Relaxed structures from a DFT study of C in place of N at the 180° domain wall on (21-30) in wurtzite AlN

They can include metastable forms and reference structures, such as a clean host or a free molecule. Learned potentials proposed many of the starting structures, and made any amorphous part.

The defect with the wall at one place (Al108CN107, charge -1), relaxed in r2SCAN+rVV10:
216
Lattice="10.0516 0 0 0 8.0474 0 -0.0002 2.8696 26.946" pbc="T T T"
N 2.689 0.24 0.37
N 7.714 0.24 0.37
Al 4.591 0.251 0.375
Al 9.616 0.252 0.376
N 0.174 1.944 0.704
Al 2.077 1.93 0.706
N 5.2 1.944 0.704
Al 7.103 1.931 0.707
N 2.682 5.42 1.373
Al 4.591 5.423 1.383
N 7.707 5.42 1.374
Al 9.616 5.423 1.384
N 0.186 7.136 1.671
Al 2.062 7.129 1.664
N 5.212 7.135 1.672
Al 7.088 7.129 1.666
N 2.695 2.541 2.338
Al 4.576 2.54 2.336
N 7.72 2.542 2.339
Al 9.602 2.54 2.336
N 0.182 4.256 2.672
Al 2.064 4.261 2.668
N 5.208 4.256 2.672
Al 7.09 4.261 2.67
N 2.688 7.712 3.325
Al 4.577 7.714 3.336
N 7.713 7.712 3.327
Al 9.603 7.715 3.335
N 0.175 1.39 3.661
Al 2.066 1.387 3.667
N 5.201 1.389 3.662
Al 7.092 1.387 3.669
N 2.688 4.833 4.326
Al 4.577 4.833 4.336
N 7.713 4.833 4.329
Al 9.603 4.834 4.336
N 0.174 6.56 4.648
Al 2.066 6.559 4.655
N 5.2 6.559 4.651
Al 7.092 6.56 4.659
N 2.688 1.961 5.318
Al 4.578 1.961 5.328
N 7.713 1.962 5.322
Al 9.604 1.962 5.326
N 0.174 3.685 5.653
Al 2.065 3.685 5.659
N 5.201 3.684 5.654
Al 7.091 3.686 5.664
N 2.688 7.134 6.305
Al 4.579 7.133 6.319
N 7.713 7.135 6.312
Al 9.603 7.136 6.315
N 0.175 0.811 6.641
N 5.201 0.809 6.645
Al 2.066 0.81 6.651
Al 7.091 0.811 6.657
N 2.688 4.258 7.31
Al 4.581 4.257 7.324
N 7.714 4.259 7.317
Al 9.606 4.258 7.325
N 0.174 5.986 7.623
Al 2.063 5.984 7.638
N 5.204 5.984 7.634
Al 7.092 5.985 7.649
N 2.689 1.383 8.3
Al 4.58 1.384 8.314
N 7.714 1.383 8.306
Al 9.605 1.388 8.311
N 0.17 3.108 8.64
Al 2.059 3.104 8.643
N 5.207 3.105 8.637
Al 7.098 3.107 8.657
N 2.702 6.565 9.278
Al 4.579 6.557 9.307
N 7.72 6.559 9.3
Al 9.606 6.555 9.3
N 0.181 8.273 9.613
Al 2.061 8.274 9.637
N 5.212 8.274 9.627
Al 7.092 8.278 9.65
N 2.703 3.678 10.286
Al 4.572 3.686 10.31
N 7.727 3.686 10.312
Al 9.611 3.697 10.338
N 0.197 5.406 10.559
Al 2.09 5.397 10.583
N 5.183 5.395 10.589
Al 7.095 5.399 10.614
N 2.695 8.864 11.254
Al 4.591 8.88 11.271
N 7.708 8.877 11.272
Al 9.616 8.884 11.26
N 0.203 2.504 11.576
Al 2.088 2.507 11.595
N 5.188 2.527 11.595
Al 7.093 2.521 11.622
Al 0.282 5.987 12.347
N 2.213 5.991 12.315
Al 5.262 5.992 12.358
N 7.146 5.995 12.352
Al 2.784 7.677 12.682
N 4.683 7.698 12.686
Al 7.822 7.66 12.686
N 9.724 7.701 12.655
N 2.218 3.078 13.338
Al 0.277 3.1 13.356
Al 5.256 3.115 13.363
N 7.146 3.104 13.368
Al 2.742 4.819 13.646
Al 7.822 4.82 13.644
C 9.703 4.82 13.646
N 4.636 4.829 13.657
Al 0.273 8.247 14.314
N 2.16 8.267 14.323
Al 5.317 8.278 14.316
N 7.196 8.278 14.322
Al 2.79 1.94 14.649
Al 7.826 1.959 14.637
N 4.671 1.939 14.668
N 9.705 1.91 14.656
Al 0.276 5.395 15.312
N 2.189 5.408 15.341
Al 5.282 5.404 15.313
N 7.153 5.408 15.329
Al 7.82 7.114 15.643
Al 2.79 7.125 15.651
N 4.679 7.136 15.653
N 9.706 7.134 15.681
Al 0.269 2.531 16.299
N 2.165 2.524 16.316
Al 5.311 2.526 16.311
N 7.199 2.526 16.316
Al 2.788 4.249 16.642
Al 7.819 4.26 16.625
N 4.678 4.244 16.653
N 9.707 4.248 16.681
Al 0.28 7.708 17.311
N 2.173 7.707 17.32
Al 5.309 7.702 17.301
N 7.197 7.705 17.314
Al 2.792 9.43 17.636
N 4.685 9.426 17.648
Al 7.824 9.428 17.632
N 9.712 9.432 17.654
Al 0.281 4.829 18.308
N 2.173 4.828 18.316
Al 5.31 4.827 18.295
N 7.198 4.829 18.309
Al 2.795 6.553 18.631
N 4.686 6.552 18.64
Al 7.822 6.553 18.628
N 9.713 6.555 18.651
Al 0.283 10.007 19.298
N 2.175 10.004 19.309
Al 5.311 10.002 19.295
N 7.201 10.003 19.305
Al 2.798 3.68 19.628
N 4.689 3.679 19.636
Al 7.824 3.681 19.623
N 9.713 3.68 19.649
Al 0.285 7.131 20.295
N 2.177 7.13 20.302
Al 5.311 7.128 20.288
N 7.201 7.13 20.299
Al 2.798 8.854 20.623
N 4.689 8.853 20.633
Al 7.825 8.854 20.622
N 9.715 8.855 20.636
Al 0.286 4.256 21.292
N 2.177 4.256 21.297
Al 5.312 4.255 21.285
N 7.202 4.256 21.293
Al 2.799 5.979 21.619
N 4.69 5.979 21.625
Al 7.825 5.979 21.617
N 9.715 5.98 21.63
Al 0.284 9.43 22.288
N 2.177 9.429 22.293
Al 5.311 9.428 22.285
N 7.203 9.429 22.291
Al 2.801 3.107 22.611
N 4.69 3.107 22.619
Al 7.826 3.107 22.609
N 9.715 3.107 22.624
Al 0.286 6.555 23.279
N 2.177 6.552 23.285
Al 5.312 6.554 23.276
N 7.202 6.552 23.284
Al 2.8 8.274 23.608
N 4.69 8.277 23.618
Al 7.826 8.274 23.607
N 9.716 8.277 23.62
Al 0.288 3.68 24.28
N 2.17 3.685 24.275
Al 5.314 3.68 24.276
N 7.196 3.685 24.274
Al 2.802 5.401 24.609
N 4.683 5.399 24.607
Al 7.827 5.401 24.609
N 9.709 5.4 24.609
Al 0.29 8.86 25.28
N 2.166 8.853 25.273
Al 5.316 8.859 25.279
N 7.192 8.853 25.273
Al 2.788 10.565 25.562
N 4.697 10.568 25.572
Al 7.813 10.566 25.562
N 9.722 10.569 25.574
Al 0.275 6.011 26.24
N 2.178 5.998 26.242
Al 5.301 6.011 26.238
N 7.204 5.997 26.242
Al 2.788 7.689 26.569
N 4.69 7.701 26.575
Al 7.813 7.69 26.57
N 9.715 7.702 26.576

The defect with the wall at one place (Al108CN107, charge -1), relaxed in r2SCAN+rVV10:
216
Lattice="10.0516 0 0 0 8.0474 0 -0.0002 2.8696 26.946" pbc="T T T"
N 2.688 0.239 0.371
N 7.713 0.239 0.37
Al 4.59 0.252 0.377
Al 9.614 0.252 0.376
N 0.173 1.944 0.704
Al 2.076 1.93 0.707
N 5.198 1.944 0.704
Al 7.101 1.93 0.707
N 2.68 5.42 1.373
Al 4.589 5.423 1.383
N 7.705 5.42 1.372
Al 9.614 5.423 1.383
N 0.184 7.136 1.672
Al 2.06 7.128 1.665
N 5.21 7.135 1.674
Al 7.085 7.129 1.665
N 2.692 2.541 2.339
Al 4.573 2.54 2.337
N 7.718 2.541 2.338
Al 9.599 2.54 2.336
N 0.179 4.256 2.67
Al 2.061 4.261 2.667
N 5.205 4.256 2.672
Al 7.087 4.261 2.667
N 2.684 7.712 3.326
Al 4.573 7.714 3.337
N 7.709 7.712 3.326
Al 9.599 7.715 3.334
N 0.171 1.39 3.66
Al 2.062 1.386 3.668
N 5.197 1.389 3.663
Al 7.087 1.387 3.668
N 2.683 4.833 4.325
Al 4.572 4.834 4.335
N 7.708 4.834 4.326
Al 9.598 4.835 4.333
N 0.17 6.56 4.648
Al 2.062 6.56 4.657
N 5.195 6.559 4.654
Al 7.087 6.56 4.657
N 2.683 1.961 5.319
Al 4.573 1.96 5.329
N 7.707 1.962 5.32
Al 9.598 1.962 5.325
N 0.169 3.685 5.648
Al 2.059 3.685 5.657
N 5.195 3.684 5.652
Al 7.085 3.686 5.659
N 2.682 7.134 6.309
Al 4.572 7.134 6.322
N 7.706 7.136 6.309
Al 9.597 7.137 6.314
N 0.168 0.813 6.641
N 5.194 0.81 6.648
Al 2.059 0.81 6.654
Al 7.085 0.812 6.656
N 2.682 4.258 7.306
Al 4.572 4.257 7.32
N 7.707 4.26 7.309
Al 9.598 4.26 7.317
N 0.169 5.985 7.621
Al 2.058 5.982 7.644
N 5.193 5.982 7.638
Al 7.083 5.985 7.645
N 2.682 1.385 8.304
Al 4.575 1.384 8.32
N 7.707 1.387 8.305
Al 9.6 1.39 8.313
N 0.166 3.114 8.631
Al 2.054 3.11 8.642
N 5.198 3.109 8.635
Al 7.088 3.112 8.649
N 2.685 6.553 9.29
Al 4.573 6.554 9.311
N 7.703 6.558 9.29
Al 9.594 6.559 9.289
N 0.167 8.277 9.615
Al 2.056 8.271 9.633
N 5.198 8.277 9.633
Al 7.087 8.28 9.641
N 2.691 3.687 10.285
Al 4.569 3.682 10.309
N 7.716 3.689 10.298
Al 9.605 3.69 10.323
N 0.177 5.417 10.583
Al 2.05 5.404 10.633
N 5.197 5.4 10.627
Al 7.081 5.409 10.641
N 2.704 8.839 11.279
Al 4.572 8.854 11.311
N 7.716 8.866 11.291
Al 9.597 8.864 11.292
N 0.194 2.501 11.562
Al 2.088 2.505 11.581
N 5.179 2.519 11.591
Al 7.091 2.53 11.607
N 7.685 6.012 12.249
N 2.683 6.002 12.25
Al 4.576 6 12.282
Al 9.623 6.014 12.258
N 0.173 7.728 12.576
Al 2.065 7.688 12.591
N 5.192 7.7 12.605
Al 7.099 7.691 12.597
Al 0.289 3.089 13.343
N 2.219 3.056 13.327
Al 5.262 3.124 13.355
N 7.156 3.108 13.356
Al 2.684 4.799 13.676
N 4.634 4.806 13.688
Al 7.864 4.794 13.679
C 9.785 4.812 13.667
Al 0.262 8.253 14.355
N 2.179 8.264 14.353
Al 5.302 8.285 14.361
N 7.207 8.286 14.352
Al 2.802 1.928 14.642
Al 7.831 1.954 14.629
N 4.676 1.943 14.664
N 9.704 1.913 14.653
Al 0.295 5.398 15.33
Al 5.293 5.399 15.302
N 7.166 5.408 15.321
N 2.195 5.411 15.364
Al 7.828 7.116 15.636
Al 2.803 7.123 15.652
N 4.683 7.126 15.66
N 9.707 7.128 15.691
Al 0.278 2.535 16.297
N 2.174 2.525 16.312
Al 5.319 2.529 16.31
N 7.207 2.53 16.311
Al 7.827 4.26 16.629
Al 2.804 4.246 16.65
N 4.692 4.246 16.657
N 9.713 4.248 16.689
Al 0.289 7.708 17.319
N 2.18 7.705 17.325
Al 5.317 7.699 17.307
N 7.204 7.702 17.315
Al 2.798 9.429 17.633
N 4.692 9.425 17.645
Al 7.83 9.428 17.627
N 9.719 9.432 17.651
Al 0.289 4.828 18.314
N 2.182 4.827 18.322
Al 5.318 4.827 18.298
N 7.205 4.83 18.309
Al 2.802 6.552 18.634
N 4.693 6.551 18.643
Al 7.83 6.553 18.629
N 9.72 6.555 18.655
Al 0.289 10.007 19.297
N 2.182 10.004 19.308
Al 5.317 10.001 19.294
N 7.207 10.002 19.302
Al 2.805 3.679 19.632
N 4.695 3.678 19.638
Al 7.83 3.68 19.623
N 9.719 3.679 19.652
Al 0.291 7.131 20.298
N 2.182 7.129 20.305
Al 5.317 7.128 20.291
N 7.207 7.129 20.301
Al 2.804 8.853 20.623
N 4.695 8.852 20.632
Al 7.83 8.854 20.62
N 9.721 8.855 20.636
Al 0.291 4.255 21.294
N 2.182 4.255 21.299
Al 5.317 4.254 21.286
N 7.206 4.255 21.293
Al 2.804 5.979 21.621
N 4.694 5.978 21.627
Al 7.829 5.979 21.617
N 9.719 5.979 21.632
Al 0.288 9.429 22.288
N 2.181 9.429 22.293
Al 5.314 9.428 22.285
N 7.207 9.428 22.291
Al 2.804 3.106 22.613
N 4.694 3.106 22.621
Al 7.83 3.106 22.61
N 9.718 3.106 22.626
Al 0.289 6.555 23.281
N 2.18 6.551 23.286
Al 5.315 6.554 23.277
N 7.205 6.551 23.284
Al 2.803 8.274 23.608
N 4.693 8.276 23.618
Al 7.829 8.274 23.607
N 9.718 8.277 23.62
Al 0.29 3.68 24.281
N 2.172 3.684 24.277
Al 5.316 3.679 24.278
N 7.197 3.684 24.274
Al 2.804 5.401 24.611
N 4.685 5.399 24.608
Al 7.829 5.401 24.609
N 9.71 5.399 24.61
Al 0.291 8.86 25.281
N 2.167 8.853 25.273
Al 5.317 8.859 25.279
N 7.192 8.852 25.272
Al 2.788 10.565 25.563
N 4.698 10.568 25.573
Al 7.813 10.565 25.562
N 9.723 10.568 25.575
Al 0.276 6.011 26.24
N 2.179 5.997 26.243
Al 5.301 6.011 26.239
N 7.204 5.997 26.242
Al 2.788 7.689 26.569
N 4.69 7.702 26.576
Al 7.813 7.689 26.568
N 9.715 7.702 26.576

The defect with the wall at one place (Al108CN107, charge -1), relaxed in r2SCAN+rVV10:
216
Lattice="10.0516 0 0 0 8.0474 0 -0.0002 2.8696 26.946" pbc="T T T"
N 2.691 0.239 0.372
N 7.715 0.239 0.371
Al 4.592 0.252 0.377
Al 9.618 0.252 0.378
N 0.176 1.944 0.704
Al 2.079 1.93 0.708
N 5.201 1.944 0.704
Al 7.104 1.93 0.707
N 2.682 5.419 1.374
Al 4.591 5.423 1.384
N 7.707 5.42 1.373
Al 9.617 5.423 1.384
N 0.187 7.136 1.673
Al 2.063 7.128 1.667
N 5.212 7.135 1.674
Al 7.088 7.128 1.665
N 2.694 2.541 2.339
Al 4.575 2.54 2.337
N 7.72 2.541 2.338
Al 9.601 2.54 2.336
N 0.181 4.256 2.672
Al 2.063 4.261 2.669
N 5.207 4.256 2.673
Al 7.089 4.261 2.668
N 2.686 7.711 3.328
Al 4.575 7.714 3.338
N 7.711 7.711 3.326
Al 9.601 7.715 3.336
N 0.173 1.389 3.66
Al 2.064 1.386 3.669
N 5.199 1.389 3.662
Al 7.089 1.386 3.667
N 2.685 4.833 4.328
Al 4.574 4.833 4.336
N 7.711 4.833 4.326
Al 9.6 4.834 4.335
N 0.172 6.56 4.649
Al 2.064 6.559 4.66
N 5.197 6.559 4.654
Al 7.089 6.559 4.657
N 2.684 1.961 5.321
Al 4.574 1.961 5.328
N 7.709 1.961 5.318
Al 9.6 1.962 5.325
N 0.171 3.685 5.651
Al 2.061 3.685 5.662
N 5.196 3.684 5.653
Al 7.087 3.685 5.659
N 2.683 7.134 6.314
Al 4.573 7.133 6.323
N 7.708 7.134 6.308
Al 9.599 7.136 6.316
N 0.17 0.812 6.639
N 5.195 0.809 6.644
Al 2.06 0.81 6.655
Al 7.086 0.81 6.651
N 2.683 4.259 7.312
Al 4.572 4.258 7.322
N 7.708 4.259 7.308
Al 9.6 4.26 7.32
N 0.171 5.985 7.624
N 5.194 5.983 7.638
Al 7.085 5.983 7.644
Al 2.06 5.984 7.653
N 2.683 1.386 8.304
Al 4.573 1.384 8.315
N 7.708 1.385 8.299
Al 9.6 1.388 8.31
N 0.168 3.11 8.633
N 5.197 3.107 8.635
Al 7.089 3.109 8.648
Al 2.057 3.11 8.652
N 2.685 6.558 9.302
Al 4.573 6.555 9.314
N 7.707 6.558 9.287
Al 9.601 6.558 9.295
N 0.171 8.28 9.612
Al 2.059 8.283 9.64
N 5.196 8.28 9.628
Al 7.085 8.279 9.632
N 2.682 3.68 10.298
Al 4.57 3.682 10.305
N 7.714 3.68 10.295
Al 9.61 3.69 10.316
N 0.176 5.418 10.593
Al 2.061 5.406 10.649
N 5.197 5.401 10.622
Al 7.084 5.404 10.626
N 2.692 8.858 11.289
Al 4.569 8.854 11.304
N 7.716 8.856 11.276
Al 9.601 8.851 11.287
N 0.18 2.504 11.602
Al 2.059 2.532 11.649
N 5.205 2.523 11.611
Al 7.082 2.523 11.627
N 2.728 5.98 12.292
Al 4.595 5.978 12.312
N 7.701 5.999 12.257
Al 9.596 5.989 12.292
N 0.17 7.715 12.572
Al 2.076 7.681 12.587
N 5.193 7.702 12.591
Al 7.101 7.695 12.581
N 2.731 3.125 13.258
Al 4.624 3.142 13.266
N 7.669 3.07 13.265
Al 9.601 3.107 13.261
C 0.111 4.822 13.614
Al 2.029 4.809 13.596
N 5.255 4.827 13.591
Al 7.204 4.815 13.603
Al 0.268 8.261 14.345
N 2.179 8.278 14.343
Al 5.303 8.285 14.346
N 7.2 8.256 14.348
Al 2.794 1.929 14.664
N 4.703 1.932 14.682
Al 7.807 1.901 14.679
N 9.696 1.892 14.687
Al 5.311 5.409 15.34
Al 0.272 5.41 15.369
N 2.217 5.418 15.373
N 7.211 5.41 15.371
Al 2.808 7.121 15.637
Al 7.844 7.113 15.644
N 4.687 7.127 15.652
N 9.712 7.139 15.691
Al 0.287 2.537 16.288
N 2.175 2.534 16.312
Al 5.324 2.53 16.306
N 7.202 2.529 16.324
Al 7.842 4.25 16.643
Al 2.81 4.256 16.638
N 4.695 4.245 16.654
N 9.716 4.241 16.697
Al 0.298 7.716 17.319
N 2.188 7.711 17.318
Al 5.321 7.706 17.303
N 7.208 7.706 17.317
Al 2.803 9.433 17.633
N 4.696 9.429 17.647
Al 7.838 9.427 17.639
N 9.726 9.438 17.655
Al 0.299 4.828 18.32
N 2.189 4.827 18.32
Al 5.323 4.827 18.3
N 7.21 4.827 18.317
Al 2.807 6.554 18.627
N 4.699 6.552 18.639
Al 7.834 6.553 18.63
N 9.726 6.556 18.652
Al 0.295 10.009 19.3
N 2.187 10.006 19.308
Al 5.321 10.002 19.295
N 7.212 10.004 19.309
Al 2.81 3.681 19.631
N 4.7 3.679 19.639
Al 7.835 3.681 19.631
N 9.724 3.681 19.656
Al 0.296 7.132 20.297
N 2.188 7.13 20.301
Al 5.322 7.129 20.289
N 7.212 7.13 20.301
Al 2.808 8.854 20.623
N 4.699 8.853 20.633
Al 7.835 8.853 20.624
N 9.726 8.855 20.637
Al 0.296 4.256 21.297
N 2.187 4.256 21.3
Al 5.321 4.255 21.288
N 7.211 4.256 21.298
Al 2.808 5.98 21.619
N 4.699 5.979 21.625
Al 7.834 5.979 21.619
N 9.724 5.981 21.632
Al 0.293 9.43 22.289
N 2.186 9.429 22.293
Al 5.319 9.428 22.286
N 7.211 9.429 22.293
Al 2.809 3.106 22.614
N 4.698 3.106 22.621
Al 7.834 3.106 22.613
N 9.723 3.107 22.627
Al 0.293 6.556 23.281
N 2.184 6.552 23.285
Al 5.319 6.554 23.277
N 7.209 6.552 23.285
Al 2.807 8.274 23.609
N 4.697 8.277 23.619
Al 7.833 8.274 23.609
N 9.722 8.278 23.622
Al 0.294 3.68 24.283
N 2.176 3.685 24.277
Al 5.319 3.68 24.279
N 7.201 3.685 24.276
Al 2.807 5.401 24.61
N 4.688 5.4 24.608
Al 7.833 5.401 24.61
N 9.714 5.4 24.61
Al 0.294 8.86 25.282
N 2.17 8.853 25.274
Al 5.32 8.86 25.28
N 7.196 8.853 25.273
Al 2.791 10.565 25.564
N 4.701 10.569 25.574
Al 7.817 10.565 25.563
N 9.726 10.568 25.576
Al 0.279 6.012 26.241
N 2.182 5.997 26.243
Al 5.304 6.011 26.239
N 7.207 5.997 26.243
Al 2.791 7.689 26.57
N 4.692 7.702 26.576
Al 7.816 7.689 26.57
N 9.718 7.702 26.577

The defect with the wall at one place (Al108CN107, charge -1), relaxed in r2SCAN+rVV10:
216
Lattice="10.0516 0 0 0 8.0474 0 -0.0002 2.8696 26.946" pbc="T T T"
N 2.69 0.239 0.371
N 7.715 0.239 0.37
Al 4.592 0.252 0.377
Al 9.617 0.252 0.377
N 0.176 1.944 0.705
Al 2.078 1.93 0.708
N 5.201 1.944 0.704
Al 7.103 1.93 0.707
N 2.682 5.419 1.375
Al 4.591 5.423 1.385
N 7.707 5.419 1.373
Al 9.617 5.423 1.385
N 0.187 7.136 1.672
Al 2.063 7.128 1.667
N 5.212 7.135 1.673
Al 7.088 7.128 1.665
N 2.694 2.541 2.34
Al 4.575 2.539 2.337
N 7.72 2.541 2.338
Al 9.601 2.54 2.336
N 0.181 4.256 2.672
Al 2.064 4.261 2.67
N 5.207 4.256 2.673
Al 7.089 4.26 2.668
N 2.686 7.711 3.328
Al 4.575 7.713 3.338
N 7.712 7.711 3.325
Al 9.601 7.714 3.335
N 0.173 1.389 3.661
Al 2.064 1.386 3.67
N 5.199 1.389 3.663
Al 7.09 1.386 3.667
N 2.685 4.832 4.329
Al 4.574 4.833 4.337
N 7.711 4.832 4.326
Al 9.601 4.834 4.335
N 0.172 6.559 4.648
Al 2.064 6.559 4.66
N 5.197 6.558 4.653
Al 7.089 6.559 4.656
N 2.684 1.96 5.322
Al 4.574 1.96 5.329
N 7.71 1.961 5.318
Al 9.601 1.962 5.325
N 0.171 3.684 5.651
Al 2.062 3.684 5.663
N 5.197 3.683 5.654
Al 7.088 3.684 5.659
N 2.683 7.133 6.313
Al 4.573 7.133 6.322
N 7.708 7.134 6.306
Al 9.6 7.136 6.314
N 0.17 0.811 6.641
N 5.196 0.809 6.646
Al 2.061 0.81 6.657
Al 7.087 0.81 6.653
N 2.683 4.257 7.314
Al 4.573 4.257 7.323
N 7.709 4.257 7.308
Al 9.601 4.259 7.32
N 0.172 5.984 7.621
N 5.195 5.982 7.636
Al 7.085 5.982 7.641
Al 2.06 5.983 7.652
N 2.684 1.385 8.306
Al 4.574 1.383 8.317
N 7.709 1.385 8.3
Al 9.601 1.388 8.311
N 0.17 3.11 8.635
N 5.198 3.106 8.637
Al 7.091 3.109 8.649
Al 2.058 3.109 8.655
N 2.686 6.557 9.298
Al 4.572 6.554 9.309
N 7.709 6.557 9.282
Al 9.601 6.557 9.289
N 0.172 8.277 9.612
Al 2.062 8.28 9.645
N 5.197 8.277 9.629
Al 7.088 8.277 9.636
N 2.684 3.682 10.303
Al 4.574 3.68 10.311
N 7.714 3.682 10.297
Al 9.612 3.688 10.321
N 0.178 5.42 10.587
Al 2.063 5.411 10.648
N 5.198 5.404 10.617
Al 7.084 5.408 10.622
N 2.689 8.85 11.294
N 7.71 8.85 11.28
Al 4.574 8.852 11.3
Al 9.604 8.851 11.283
N 0.179 2.505 11.605
Al 2.063 2.53 11.645
N 5.199 2.525 11.62
Al 7.086 2.522 11.624
N 7.695 6.005 12.25
N 2.727 5.983 12.29
Al 4.601 5.97 12.306
Al 9.596 5.983 12.28
N 0.184 7.718 12.596
Al 2.063 7.687 12.631
N 5.209 7.705 12.621
Al 7.088 7.702 12.622
N 2.73 3.101 13.294
Al 4.6 3.118 13.303
N 7.702 3.054 13.28
Al 9.596 3.081 13.298
C 0.1 4.818 13.604
Al 2.027 4.815 13.585
N 5.253 4.814 13.581
Al 7.216 4.815 13.591
N 2.691 8.293 14.264
Al 4.589 8.307 14.257
N 7.716 8.271 14.263
Al 9.629 8.269 14.256
N 0.177 1.905 14.606
Al 2.075 1.944 14.582
N 5.207 1.944 14.603
Al 7.108 1.918 14.589
Al 5.315 5.412 15.325
Al 0.27 5.416 15.356
N 2.206 5.414 15.365
N 7.206 5.404 15.361
Al 2.795 7.097 15.676
N 4.703 7.111 15.672
Al 7.828 7.089 15.682
N 9.719 7.122 15.716
Al 0.272 2.545 16.337
N 2.187 2.542 16.346
Al 5.308 2.541 16.346
N 7.218 2.534 16.347
Al 7.845 4.245 16.636
Al 2.811 4.252 16.631
N 4.691 4.253 16.647
N 9.712 4.249 16.694
Al 0.3 7.717 17.315
N 2.182 7.716 17.323
Al 5.321 7.706 17.296
N 7.201 7.71 17.322
Al 2.805 9.436 17.631
N 4.69 9.424 17.649
Al 7.838 9.428 17.634
N 9.718 9.432 17.661
Al 0.299 4.835 18.318
N 2.189 4.833 18.317
Al 5.322 4.834 18.297
N 7.209 4.832 18.312
Al 2.807 6.556 18.633
N 4.698 6.557 18.641
Al 7.835 6.554 18.634
N 9.725 6.56 18.656
Al 0.295 10.009 19.305
N 2.186 10.005 19.31
Al 5.321 10.002 19.298
N 7.211 10.003 19.309
Al 2.808 3.682 19.627
N 4.699 3.68 19.634
Al 7.833 3.682 19.626
N 9.724 3.682 19.651
Al 0.295 7.133 20.3
N 2.186 7.132 20.304
Al 5.321 7.13 20.29
N 7.211 7.131 20.303
Al 2.807 8.856 20.625
N 4.698 8.854 20.634
Al 7.834 8.855 20.625
N 9.724 8.857 20.64
Al 0.295 4.257 21.295
N 2.186 4.257 21.298
Al 5.32 4.255 21.285
N 7.21 4.256 21.295
Al 2.808 5.981 21.62
N 4.698 5.98 21.626
Al 7.833 5.98 21.62
N 9.723 5.981 21.633
Al 0.292 9.431 22.291
N 2.185 9.43 22.295
Al 5.318 9.429 22.287
N 7.21 9.43 22.294
Al 2.808 3.108 22.613
N 4.697 3.108 22.62
Al 7.833 3.108 22.612
N 9.722 3.108 22.626
Al 0.292 6.556 23.282
N 2.183 6.552 23.286
Al 5.318 6.555 23.277
N 7.208 6.552 23.285
Al 2.806 8.275 23.61
N 4.696 8.277 23.619
Al 7.832 8.275 23.609
N 9.722 8.278 23.622
Al 0.293 3.681 24.282
N 2.175 3.685 24.277
Al 5.318 3.68 24.278
N 7.2 3.685 24.275
Al 2.807 5.402 24.611
N 4.688 5.4 24.608
Al 7.832 5.402 24.61
N 9.713 5.4 24.611
Al 0.294 8.86 25.283
N 2.17 8.853 25.274
Al 5.319 8.86 25.281
N 7.195 8.853 25.274
Al 2.791 10.565 25.564
N 4.7 10.569 25.573
Al 7.816 10.566 25.563
N 9.726 10.569 25.575
Al 0.279 6.012 26.241
N 2.181 5.997 26.244
Al 5.304 6.012 26.24
N 7.206 5.997 26.243
Al 2.79 7.689 26.571
N 4.692 7.702 26.577
Al 7.816 7.689 26.57
N 9.718 7.702 26.577
